Relaxed surfaces of ReRuB2 (P-6m2)

Miller indices refer to the conventional cell with roughly a = 2.9 Å, c = 5.8 Å. A slab's termination, or an adsorbate's site, needn't be the most stable one. Unless it was free, the lattice is the bulk crystal's, which may come from another functional.

A (10-10) slab (12 B, 6 Re and 6 Ru atoms), relaxed in r2SCAN with the first 8 atoms held:
24
Lattice="2.8689 0 0 0 5.7941 0 0 0 27.771" pbc="T T F"
Re 0 0 12.229
Ru 0 2.897 12.229
B 1.434 1.478 13.057
B 1.434 4.316 13.057
Re 1.434 0 14.714
Ru 1.434 2.897 14.714
B 0 1.478 15.542
B 0 4.316 15.542
Ru 0 2.897 7.346
Re 0 0 7.423
B 1.434 1.507 8.017
B 1.434 4.287 8.017
Re 1.434 0 9.709
Ru 1.434 2.897 9.754
B 0 1.48 10.574
B 0 4.314 10.574
Re 0 0 17.216
Ru 0 2.897 17.183
B 1.434 1.478 18.005
B 1.434 4.316 18.005
Re 1.434 0 19.716
Ru 1.434 2.897 19.673
B 0 1.484 20.31
B 0 4.31 20.31

A (10-11) slab (28 B, 14 Re and 14 Ru atoms), relaxed in r2SCAN with the first 24 atoms held:
56
Lattice="5.7379 0 0 -1.4345 6.3043 0 0 0 29.5644" pbc="T T F"
Re 1.434 4.346 11.827
Re 4.303 4.346 11.827
B 0 2.662 12.006
B 2.869 2.662 12.006
Ru 0 0.704 12.969
Ru 2.869 0.704 12.969
B 0 5.378 13.17
B 2.869 5.378 13.17
Re 0 3.367 14.11
Re 2.869 3.367 14.11
B 1.434 1.682 14.289
B 4.303 1.682 14.289
Ru 0 6.029 15.252
Ru 2.869 6.029 15.252
B 1.434 4.398 15.454
B 4.303 4.398 15.454
Re 1.434 2.388 16.394
Re 4.303 2.388 16.394
B 0 0.703 16.573
B 2.869 0.703 16.573
Ru 1.434 5.05 17.536
Ru 4.303 5.05 17.536
B 0 3.419 17.737
B 2.869 3.419 17.737
Re 2.876 0.003 7.384
B 0.002 4.641 7.355
Re 4.235 6.165 7.44
B 1.564 4.287 7.99
Ru -0.006 2.718 8.395
B 1.382 1.062 8.463
B 4.302 1.103 8.526
Ru 2.827 2.644 8.476
Re -0.023 5.353 9.544
Re 2.887 5.374 9.483
B 4.277 3.639 9.715
B 1.412 3.64 9.753
Ru 1.432 1.677 10.69
Ru 4.306 1.682 10.684
B 0.007 0.064 10.913
B 2.868 0.064 10.889
Re 0 1.394 18.702
Re 2.868 1.394 18.702
B 0 6.027 18.869
B 2.869 6.027 18.869
Ru 0 4.093 19.788
Ru 2.869 4.093 19.788
B 1.434 2.452 20.015
B 4.304 2.452 20.015
Re 1.434 0.392 20.978
Re 4.303 0.392 20.978
B 1.434 5.052 21.134
B 4.303 5.052 21.135
Ru 1.434 3.079 21.98
Ru 4.303 3.079 21.98
B 0 1.65 22.066
B 2.869 1.65 22.066

A (11-22) slab (16 B, 8 Re and 8 Ru atoms), relaxed in r2SCAN:
32
Lattice="4.9691 0 0 0 6.4654 0 0 0 24.8299" pbc="T T F"
Ru 2.504 1.928 8.026
Re 0.046 5.235 8.065
B 0.909 3.284 8.291
B 4.147 3.205 8.397
B 1.723 0.031 8.534
Ru 0.057 1.352 9.225
Re 2.526 4.569 9.181
B 1.721 2.572 9.842
B 4.189 5.893 9.84
Ru 2.543 0.68 10.49
Re 0.036 3.93 10.499
B 4.209 1.956 11.117
B 1.728 5.237 11.133
Ru 0.054 0.045 11.782
Re 2.542 3.287 11.762
B 1.716 1.319 12.391
B 4.2 4.61 12.439
Ru 2.539 5.884 13.048
Re 0.057 2.642 13.068
B 4.212 0.692 13.697
B 1.724 3.973 13.713
Re 2.521 1.999 14.331
Ru 0.059 5.25 14.34
B 1.704 0.036 14.99
B 4.206 3.357 14.988
Re 0.041 1.36 15.649
Ru 2.541 4.577 15.605
B 4.208 5.898 16.296
B 1.662 2.724 16.433
B 3.393 2.645 16.539
Re 2.531 0.694 16.765
Ru 0.019 4.001 16.803

A (11-24) slab (20 B, 10 Re and 10 Ru atoms), relaxed in r2SCAN:
40
Lattice="4.9691 0 0 0 8.1544 0 0 0 23.7343" pbc="T T F"
Ru 2.597 0.949 7.465
Re 2.599 4.966 7.471
B 0.94 6.236 7.925
B 4.187 6.244 7.888
B 0.922 2.144 8.033
B 4.171 2.123 8.027
Re 0.041 4.188 8.337
Ru 0.023 0.065 8.377
B 1.743 0.981 9.313
Re 2.566 3.12 9.281
Ru 2.574 7.169 9.306
B 1.74 5.174 9.376
B 4.24 0.036 10.323
Re 0.084 2.116 10.344
B 4.251 4.161 10.354
Ru 0.078 6.199 10.358
B 1.759 7.175 11.329
Re 2.583 1.076 11.353
B 1.751 3.136 11.373
Ru 2.582 5.149 11.354
Re 0.098 0.093 12.382
B 4.244 2.147 12.406
Ru 0.098 4.174 12.38
B 4.235 6.186 12.362
B 1.756 1.132 13.412
Ru 2.562 3.123 13.376
B 1.767 5.162 13.38
Re 2.569 7.207 13.391
B 4.228 0.188 14.421
Ru 0.09 2.154 14.428
B 4.224 4.149 14.358
Re 0.081 6.203 14.453
Ru 2.507 1.104 15.357
Re 2.526 5.135 15.397
B 1.686 7.2 15.707
B 3.407 7.178 15.701
B 1.703 3.079 15.846
B 3.425 3.087 15.809
Ru 0.112 0.22 16.27
Re 0.114 4.357 16.263

A (11-23) slab (36 B, 18 Re and 18 Ru atoms), relaxed in r2SCAN with the first 26 atoms held:
72
Lattice="7.6331 0 0 -3.2349 9.3971 0 0 0 24.8842" pbc="T T F"
Re 4.398 1.514 10.715
Re 2.781 6.213 10.715
B 2.198 1.633 10.985
B 0.581 6.331 10.985
Ru 0.582 0.2 11.291
Ru -1.036 4.899 11.291
B 6.059 0.334 11.596
B 4.441 5.033 11.596
Re 2.781 3.585 11.866
Re 1.163 8.283 11.866
B 0.581 3.703 12.137
B -1.037 8.402 12.137
Ru 6.597 2.271 12.442
Ru 4.98 6.97 12.442
B 4.441 2.405 12.747
B 2.824 7.103 12.747
Re 2.781 0.957 13.018
Re 1.163 5.656 13.018
B 0.581 1.076 13.288
B -1.037 5.774 13.288
Ru 4.98 4.342 13.594
Ru 3.362 9.04 13.594
B 2.824 4.476 13.899
B 1.207 9.174 13.899
Re 1.163 3.028 14.169
Re -0.454 7.727 14.169
Re -3.184 9.36 7.544
Ru 0.542 8.126 7.932
Ru 2.111 3.342 8.026
B -1.501 8.222 8.104
Re 6.042 1.977 8.425
B 2.777 5.316 8.446
B 4.364 0.63 8.474
B 3.796 2.275 8.524
Re 4.355 6.917 8.458
B 2.128 6.913 8.591
B -1.03 4.003 8.925
Ru 2.221 0.764 9.026
Ru 0.567 5.489 9.077
B -1.616 5.619 9.099
B 0.06 0.958 9.318
Re 4.411 4.163 9.49
Re 2.835 8.861 9.531
B 2.146 4.245 9.855
B 0.559 8.923 9.86
Ru 0.571 2.855 10.148
Ru -1.044 7.504 10.144
B 6.043 2.922 10.423
B 4.432 7.631 10.451
B -1.017 3.135 14.435
B -2.613 7.823 14.462
Ru 4.993 1.704 14.74
Ru 3.359 6.44 14.731
B 2.864 1.862 15.025
B 1.255 6.537 15.03
Re 1.126 0.408 15.385
Re -0.494 5.093 15.368
B 4.931 5.263 15.566
B 6.598 0.561 15.788
Ru 1.725 8.514 15.802
Ru 3.348 3.788 15.858
B 3.899 8.321 15.964
B 1.234 4.011 16.347
B -0.435 8.661 16.329
B 1.664 2.32 16.428
Re -0.524 2.611 16.416
B 0.174 7.049 16.444
Re -2.026 7.086 16.464
B 4.917 2.573 16.777
Ru 3.376 1.222 16.932
Ru 1.867 5.876 16.873
Re 5.546 4.501 17.35

A (20-21) slab (18 B, 9 Re and 9 Ru atoms), relaxed in r2SCAN with the first 14 atoms held:
36
Lattice="2.8689 0 0 1.4345 11.8515 0 0 0 25.357" pbc="T T F"
B 2.869 0.75 10.809
Re 1.434 5.144 10.904
B 2.869 3.526 11.404
Ru 1.434 7.977 11.511
B 2.869 6.416 12.024
Re 1.434 10.81 12.119
B 2.869 9.191 12.619
Ru 2.869 1.791 12.726
B 1.434 0.229 13.238
Re 2.869 4.624 13.333
B 1.434 3.005 13.833
Ru 2.869 7.456 13.941
B 1.434 5.895 14.453
Re 2.869 10.289 14.548
Re 1.434 11.773 7.388
B 2.869 10.186 7.819
Ru 2.869 2.795 7.974
B 1.434 1.262 8.332
Re 2.869 5.614 8.692
B 1.434 4.022 8.878
Ru 2.869 8.505 9.103
B 1.434 6.999 9.499
Re 2.869 11.342 9.674
B 1.434 9.692 10.19
Ru 1.434 2.303 10.309
B 1.434 8.677 15.036
Ru 1.434 1.293 15.114
B 1.434 11.581 15.645
Re 1.434 4.074 15.777
B 2.869 2.466 16.251
Ru 1.434 6.94 16.366
B 2.869 5.425 16.61
Re 1.434 9.752 16.999
B 2.869 8.213 17.294
Ru 2.869 0.705 17.464
B 2.869 11.185 17.861

A (10-12) slab (42 B, 21 Re and 21 Ru atoms), relaxed in r2SCAN with the first 36 atoms held:
84
Lattice="8.1544 0 0 -3.0281 8.0565 0 0 0 27.7597" pbc="T T F"
B 3.148 1.183 11.07
B 2.139 3.869 11.07
B 1.129 6.554 11.07
Re 1.089 0.409 11.365
Ru 5.166 0.409 11.365
Re 0.079 3.095 11.365
Ru 4.157 3.095 11.365
Re -0.93 5.78 11.365
Ru 3.147 5.78 11.365
B 5.165 1.941 12.918
B 4.156 4.627 12.918
B 3.146 7.312 12.918
B 1.129 1.957 12.956
B 0.12 4.642 12.956
B -0.889 7.328 12.956
Ru 3.147 1.183 13.251
Re 7.225 1.183 13.251
Ru 2.138 3.868 13.251
Re 6.215 3.868 13.251
Ru 1.129 6.554 13.251
Re 5.206 6.554 13.251
B 0.12 0.045 14.842
B 4.156 0.03 14.804
B -0.889 2.731 14.842
B 3.146 2.715 14.804
B -1.899 5.416 14.842
B 2.137 5.401 14.804
Ru 1.129 1.957 15.137
Re 5.206 1.957 15.137
Ru 0.119 4.642 15.137
Re 4.196 4.642 15.137
Ru -0.89 7.328 15.137
Re 3.187 7.328 15.137
B 2.137 0.803 16.69
B 1.128 3.489 16.69
B 0.118 6.174 16.69
B 0.093 7.692 7.126
B 1.995 0.88 7.635
Re 4.031 1.573 7.64
B 0.067 6.015 7.64
Ru -1.058 4.205 7.748
Re 2.053 6.836 7.657
Ru -1.892 6.947 7.653
Ru -0.042 1.517 7.754
Re 3.185 4.251 7.821
B 5.198 0.44 9.033
B 0.038 3.086 9.085
B 0.986 0.358 9.159
B 4.243 3.064 9.173
B -1.041 5.743 9.162
B 3.189 5.832 9.183
Re 2.147 2.358 9.41
Re 1.139 5.015 9.421
Ru 6.205 2.314 9.513
Ru 5.155 5 9.513
Re 0.109 7.704 9.503
Ru 4.138 7.705 9.494
B 7.169 1.161 11.049
B 6.174 3.849 11.035
B 5.157 6.538 11.03
B 6.259 0.819 16.753
B 5.25 3.506 16.754
B 4.241 6.191 16.753
Ru 0.116 0.044 17.008
Re 4.188 0.042 17.005
Ru -0.894 2.728 17.007
Re 3.179 2.726 17.003
Ru -1.903 5.414 17.007
Re 2.17 5.414 17.004
B 0.059 1.554 18.604
B -0.951 4.239 18.605
B -1.961 6.927 18.604
Re 2.149 0.808 18.816
Ru 6.2 0.797 18.82
Re 1.138 3.492 18.816
Ru 5.191 3.483 18.82
Re 0.129 6.178 18.816
Ru 4.182 6.169 18.82
B 4.265 1.603 18.891
B 3.254 4.288 18.886
B 2.245 6.973 18.886
B 4.078 -0.001 19.356
B 3.068 2.686 19.356
B 2.059 5.37 19.356
